Relaxed crystal structures

Ac2AlMoO6 (Fm-3m), relaxed in r2SCAN:
{"group": "Fm-3m", "cell": {"a": 7.953}, "sites": [["Ac", "8c", 0.25, 0.25, 0.25], ["Al", "4a", 0, 0, 0], ["Mo", "4b", 0.5, 0.5, 0.5], ["O", "24e", 0.2383, 0, 0]]}

Ra2NbMoO6 (Fm-3m), relaxed in r2SCAN:
{"group": "Fm-3m", "cell": {"a": 8.287}, "sites": [["Ra", "8c", 0.25, 0.25, 0.25], ["Nb", "4a", 0, 0, 0], ["Mo", "4b", 0.5, 0.5, 0.5], ["O", "24e", 0.244, 0, 0]]}

Ra2NbMoO6 (Fm-3m), relaxed in HSE06:
{"group": "Fm-3m", "cell": {"a": 8.263}, "sites": [["Ra", "8c", 0.25, 0.25, 0.25], ["Nb", "4a", 0, 0, 0], ["Mo", "4b", 0.5, 0.5, 0.5], ["O", "24e", 0.2424, 0, 0]]}
